Relaxed crystal structures

LaScS3 (Pnma), relaxed in PBE:
{"group": "Pnma", "cell": {"a": 7.213, "b": 9.648, "c": 6.593}, "sites": [["La", "4c", 0.0937, 0.25, 0.9671], ["Sc", "4b", 0, 0, 0.5], ["S", "4c", 0.4676, 0.25, 0.1182], ["S", "8d", 0.3103, 0.0588, 0.6828]]}

LaAlS3 (Pnma), relaxed in PBE:
{"group": "Pnma", "cell": {"a": 6.96, "b": 9.3, "c": 6.452}, "sites": [["La", "4c", 0.0961, 0.25, 0.969], ["Al", "4b", 0, 0, 0.5], ["S", "4c", 0.4925, 0.25, 0.0971], ["S", "8d", 0.3128, 0.0463, 0.6927]]}

La2AlRhS6 (P21/c), relaxed in PBE:
{"group": "P2_1/n", "cell": {"a": 6.437, "b": 6.929, "c": 9.217, "beta": 88.67}, "sites": [["La", "4e", 0.9633, 0.0985, 0.2508], ["Al", "2b", 0.5, 0, 0], ["Rh", "2c", 0.5, 0, 0.5], ["S", "4e", 0.1044, 0.4902, 0.2495], ["S", "4e", 0.6877, 0.3073, 0.0462], ["S", "4e", 0.6817, 0.3076, 0.4546]]}

LaRhS3 (Pnma), relaxed in PBE:
{"group": "Pnma", "cell": {"a": 7.841, "b": 3.845, "c": 13.027}, "sites": [["La", "4c", 0.3993, 0.25, 0.8287], ["Rh", "4c", 0.1716, 0.25, 0.0499], ["S", "4c", 0.3185, 0.25, 0.2128], ["S", "4c", 0.1579, 0.25, 0.4992], ["S", "4c", -0.0004, 0.25, 0.9013]]}

La2Fe2S5 (P21), relaxed in PBE:
{"group": "P2_1", "cell": {"a": 3.969, "b": 11.118, "c": 8.502, "beta": 103.01}, "sites": [["La", "2a", 0.115, 0, 0.2357], ["La", "2a", 0.1323, 0.6171, 0.2526], ["Fe", "2a", 0.1975, 0.306, 0.3866], ["Fe", "2a", 0.4439, 0.8362, 0.8208], ["S", "2a", 0.019, 0.2593, 0.0832], ["S", "2a", 0.2808, 0.9541, 0.5934], ["S", "2a", 0.3101, 0.6583, 0.6082], ["S", "2a", 0.3451, 0.3069, 0.6898], ["S", "2a", 0.4864, 0.0179, 0.9759]]}

La2CuScS5 (Cmc21), no spin, relaxed in PBE:
{"group": "Cmc2_1", "cell": {"a": 3.922, "b": 16.723, "c": 11.647}, "sites": [["La", "4a", 0, 0.1114, 0], ["La", "4a", 0, 0.1262, 0.3773], ["Cu", "4a", 0, 0.4372, 0.238], ["Sc", "4a", 0, 0.1938, 0.6768], ["S", "4a", 0, 0.0481, 0.6345], ["S", "4a", 0, 0.2894, 0.0257], ["S", "4a", 0, 0.3084, 0.3292], ["S", "4a", 0, 0.3513, 0.685], ["S", "4a", 0, 0.4983, 0.9109]]}

La2MgBeS5 (Cmc21), relaxed in PBE:
{"group": "Cmc2_1", "cell": {"a": 3.896, "b": 16.429, "c": 11.706}, "sites": [["La", "4a", 0, 0.1182, 0], ["La", "4a", 0, 0.1285, 0.3626], ["Be", "4a", 0, 0.4454, 0.2677], ["Mg", "4a", 0, 0.1885, 0.6676], ["S", "4a", 0, 0.0303, 0.6834], ["S", "4a", 0, 0.2988, 0.0172], ["S", "4a", 0, 0.3195, 0.3234], ["S", "4a", 0, 0.3435, 0.6794], ["S", "4a", 0, 0.4954, 0.926]]}

La2ScAlS6 (Pmc21), no spin, relaxed in PBE:
{"group": "Pmc2_1", "cell": {"a": 3.902, "b": 13.402, "c": 8.004}, "sites": [["La", "2a", 0, 0.5833, 0.412], ["La", "2b", 0.5, 0.9223, 0.5849], ["Al", "2a", 0, 0.807, 0.1573], ["Sc", "2b", 0.5, 0.6948, 0.8445], ["S", "2a", 0, 0.9587, 0.3023], ["S", "2a", 0, 0.2374, 0.1588], ["S", "2a", 0, 0.6434, 0.0334], ["S", "2b", 0.5, 0.5327, 0.6929], ["S", "2b", 0.5, 0.2544, 0.8389], ["S", "2b", 0.5, 0.864, 0.9853]]}

La2MgSiS6 (P21/c), relaxed in PBE:
{"group": "P2_1/n", "cell": {"a": 6.485, "b": 6.998, "c": 9.341, "beta": 89.79}, "sites": [["La", "4e", 0.9698, 0.0936, 0.2516], ["Si", "2b", 0.5, 0, 0], ["Mg", "2c", 0.5, 0, 0.5], ["S", "4e", 0.0984, 0.487, 0.263], ["S", "4e", 0.6783, 0.2956, 0.0483], ["S", "4e", 0.7044, 0.3254, 0.4535]]}

La2Cu2SeS3 (P21), no spin, relaxed in PBE:
{"group": "P2_1", "cell": {"a": 6.568, "b": 7.423, "c": 7.089, "beta": 96.88}, "sites": [["La", "2a", 0.3261, 0.05, 0.9562], ["La", "2a", 0.6882, 0.9557, 0.5417], ["Cu", "2a", 0.0647, 0.6741, 0.7808], ["Cu", "2a", 0.9248, 0.339, 0.6986], ["Se", "2a", 0.1022, 0.3978, 0.0257], ["S", "2a", 0.9101, 0.6248, 0.4711], ["S", "2a", 0.5898, 0.2783, 0.7473], ["S", "2a", 0.4084, 0.7328, 0.7482]]}

La2Al2SeS5 (Pmc21), relaxed in PBE:
{"group": "Pmc2_1", "cell": {"a": 9.525, "b": 6.459, "c": 6.97}, "sites": [["La", "2a", 0, 0.6983, 0.09], ["La", "2b", 0.5, 0.7852, 0.899], ["Al", "4c", 0.2592, 0.2503, -0.0096], ["Se", "2a", 0, 0.8468, 0.4988], ["S", "2b", 0.5, 0.6485, 0.5045], ["S", "4c", 0.2075, 0.4446, 0.3096], ["S", "4c", 0.3007, 0.0569, 0.6811]]}

LaAlS3 (Cmcm), no spin, relaxed in PBE:
{"group": "Cmcm", "cell": {"a": 3.785, "b": 12.014, "c": 9.003}, "sites": [["La", "4c", 0, 0.249, 0.25], ["Al", "4a", 0, 0, 0], ["S", "4c", 0, 0.9316, 0.25], ["S", "8f", 0, 0.6331, 0.0467]]}
